Relaxed structures: Im-3m Li(110) on P6/mmm LaGa2(10-12)

9 cells of Li(110) on 2 of LaGa2(10-12), with [1-12] along [1-210]; the film is strained by +0.7% and −4.1% in the plane and +0.7% along its normal. The learned potential PET-MAD placed the film on the substrate, for up to three pairs of terminations. DFT then relaxed up to 6 Å on each side of the interface, with the rest of the substrate held and the rest of the film rigid, and the same atoms of each slab alone.

The interface (Ga28La14Li45), relaxed in r2SCAN+rVV10:
87
Lattice="8.5663 0 0 0 8.6544 0 0 0 38.4" pbc="T T F"
La 2.128 3.409 7.483
La 6.411 3.409 7.483
Ga 2.134 0.075 8.09
Ga 6.417 0.075 8.09
Ga 4.274 1.379 8.285
Ga 8.558 1.379 8.285
La 4.277 6.799 9.072
La 8.56 6.799 9.072
Ga 4.275 3.543 9.674
Ga 8.558 3.543 9.674
Ga 2.134 4.65 10.312
Ga 6.417 4.65 10.312
La 2.143 1.39 11.066
La 6.426 1.39 11.066
Ga 2.133 6.812 11.54
Ga 6.417 6.812 11.54
Ga 4.275 7.837 12.229
Ga 8.559 7.837 12.229
La 0 4.59 12.855
La 4.283 4.59 12.855
Ga 0 1.323 13.492
Ga 4.283 1.323 13.492
Ga 2.142 2.383 14.128
Ga 6.425 2.383 14.128
La 2.141 7.761 14.769
La 6.424 7.761 14.771
Ga 2.14 4.484 15.412
Ga 6.423 4.482 15.414
Ga 4.281 5.559 16.021
Ga 8.564 5.565 16.019
La 4.282 2.32 16.735
La 8.564 2.325 16.734
Ga -0.001 7.722 17.21
Ga 4.283 7.713 17.207
Ga 2.144 0.114 17.937
Ga 6.425 0.118 17.939
La 2.13 5.443 18.502
La 6.431 5.442 18.504
Ga 2.148 2.142 19.43
Ga 6.415 2.144 19.442
Li 4.288 0.196 19.548
Li 0.008 0.262 19.552
Ga 8.563 3.527 19.809
Ga 4.279 3.567 19.779
Li 6.46 8.234 21.154
Li 2.142 8.253 21.158
Li 4.285 5.896 21.343
Li 0.002 5.894 21.382
Li 2.115 3.748 21.525
Li 6.425 3.772 21.56
Li 4.316 1.767 21.681
Li 8.556 1.766 21.821
Li 2.394 6.514 23.625
Li 8.252 7.942 23.641
Li 4.79 8.233 23.557
Li 2.2 1.205 23.739
Li 3.801 3.796 23.723
Li 0.333 4.126 23.786
Li 6.181 5.641 23.752
Li 6.407 2.042 23.866
Li 7.338 0.696 26.162
Li 4.482 1.657 26.162
Li 1.627 2.619 26.162
Li 7.338 3.581 26.162
Li 4.482 4.542 26.162
Li 1.627 5.504 26.162
Li 7.338 6.465 26.162
Li 4.482 7.427 26.162
Li 1.627 8.389 26.162
Li 3.06 0.692 28.589
Li 0.205 1.653 28.589
Li 5.916 2.615 28.589
Li 3.06 3.576 28.589
Li 0.205 4.538 28.589
Li 5.916 5.5 28.589
Li 3.06 6.461 28.589
Li 0.205 7.423 28.589
Li 5.916 8.384 28.589
Li 7.338 0.7 30.96
Li 4.482 1.661 30.96
Li 1.627 2.623 30.96
Li 7.338 3.584 30.96
Li 4.482 4.546 30.96
Li 1.627 5.508 30.96
Li 7.338 6.469 30.96
Li 4.482 7.431 30.96
Li 1.627 8.393 30.96

The strained slab of Im-3m Li(110) alone (Li45), relaxed in r2SCAN+rVV10:
45
Lattice="8.5663 0 0 0 8.6544 0 0 0 23.04" pbc="T T F"
Li 4.473 7.55 6.62
Li 7.288 0.911 6.737
Li 1.553 2.771 6.845
Li 1.639 5.633 6.825
Li 7.39 6.66 6.827
Li 4.387 1.77 6.887
Li 7.276 3.778 6.866
Li 4.454 4.646 6.863
Li 1.557 8.536 6.889
Li 5.87 8.519 9.139
Li 2.981 0.845 9.229
Li 0.113 1.798 9.178
Li 5.849 2.743 9.236
Li 3.026 3.72 9.213
Li 0.201 4.687 9.19
Li 5.897 5.666 9.18
Li 3.057 6.633 9.17
Li 0.137 7.575 9.224
Li 7.309 0.775 11.622
Li 4.453 1.737 11.622
Li 1.598 2.699 11.622
Li 7.309 3.66 11.622
Li 4.453 4.622 11.622
Li 1.598 5.583 11.622
Li 7.309 6.545 11.622
Li 4.453 7.507 11.622
Li 1.598 8.468 11.622
Li 3.031 0.771 14.049
Li 0.176 1.733 14.049
Li 5.886 2.694 14.049
Li 3.031 3.656 14.049
Li 0.176 4.618 14.049
Li 5.886 5.579 14.049
Li 3.031 6.541 14.049
Li 0.176 7.502 14.049
Li 5.887 8.464 14.049
Li 7.309 0.779 16.42
Li 4.453 1.741 16.42
Li 1.598 2.702 16.42
Li 7.309 3.664 16.42
Li 4.453 4.626 16.42
Li 1.598 5.587 16.42
Li 7.309 6.549 16.42
Li 4.453 7.511 16.42
Li 1.598 8.472 16.42

The interface (Ga28La14Li45), relaxed in r2SCAN+rVV10:
87
Lattice="8.5663 0 0 0 8.6544 0 0 0 38.4" pbc="T T F"
Ga 2.138 8.523 7.409
Ga 6.421 8.523 7.409
Ga 4.279 1.042 7.955
Ga 8.562 1.042 7.955
La 4.281 6.599 8.124
La 8.564 6.599 8.124
Ga 4.28 3.385 8.958
Ga 8.563 3.385 8.958
Ga 2.138 4.506 9.552
Ga 6.421 4.506 9.552
La 2.144 1.42 10.158
La 6.427 1.42 10.158
Ga 2.139 6.849 10.443
Ga 6.422 6.849 10.443
Ga 4.28 7.809 11.306
Ga 8.563 7.809 11.306
La 0.004 4.635 11.999
La 4.287 4.635 11.999
Ga 0 1.323 12.579
Ga 4.283 1.323 12.579
Ga 2.142 2.383 13.216
Ga 6.425 2.383 13.216
La 2.142 7.77 13.852
La 6.425 7.77 13.852
Ga 2.143 4.476 14.536
Ga 6.426 4.471 14.541
Ga 0.004 5.533 15.155
Ga 4.283 5.531 15.156
La 0.007 2.287 15.819
La 4.282 2.298 15.808
Ga 0.004 7.637 16.404
Ga 4.28 7.665 16.383
Ga 2.139 0.111 17.022
Ga 6.429 0.105 17.039
La 2.178 5.446 17.704
La 6.39 5.473 17.668
Ga 6.45 2.142 18.578
Ga 2.103 2.178 18.578
Ga 8.541 3.531 18.87
Ga 4.292 3.336 19.03
La 0.035 8.539 19.369
La 4.255 8.546 19.376
Li 6.29 3.95 20.725
Li 3.586 5.018 21.028
Li 0.382 5.468 21.056
Li 2.91 2.19 21.244
Li 0.27 2.605 21.37
Li 6.051 1.436 21.459
Li 6.083 6.791 21.664
Li 2.543 7.558 21.909
Li 8.46 8.493 22.393
Li 4.419 0.224 23.683
Li 4.531 3.119 23.674
Li 7.246 4.858 23.702
Li 1.609 3.936 23.787
Li 1.699 1.102 23.932
Li 4.229 5.959 23.915
Li 7.344 1.999 23.983
Li 1.253 6.694 24.063
Li 6.925 7.712 24.197
Li 0.027 0.076 26.314
Li 5.738 1.038 26.314
Li 2.882 1.999 26.314
Li 0.027 2.961 26.314
Li 5.738 3.922 26.314
Li 2.882 4.884 26.314
Li 0.027 5.846 26.314
Li 5.738 6.807 26.314
Li 2.882 7.769 26.314
Li 4.316 0.072 28.741
Li 1.46 1.034 28.741
Li 7.171 1.995 28.741
Li 4.316 2.957 28.741
Li 1.46 3.918 28.741
Li 7.171 4.88 28.741
Li 4.316 5.841 28.741
Li 1.46 6.803 28.741
Li 7.171 7.765 28.741
Li 0.027 0.08 31.112
Li 5.738 1.042 31.112
Li 2.882 2.003 31.112
Li 0.027 2.965 31.112
Li 5.738 3.926 31.112
Li 2.882 4.888 31.112
Li 0.027 5.849 31.112
Li 5.738 6.811 31.112
Li 2.882 7.773 31.112
